Relaxed crystal structures

Hf3TiN2 (Pm), relaxed in r2SCAN:
{"group": "Pm", "cell": {"a": 5.329, "b": 3.19, "c": 5.151, "beta": 91.99}, "sites": [["Ti", "1a", 0.325, 0, 0.265], ["Hf", "1a", 0.6915, 0, 0.7035], ["Hf", "1b", 0.8177, 0.5, 0.2088], ["Hf", "1b", 0.1959, 0.5, 0.7616], ["N", "1a", 0.0154, 0, -0.0083], ["N", "1b", 0.4943, 0.5, 0.4711]]}
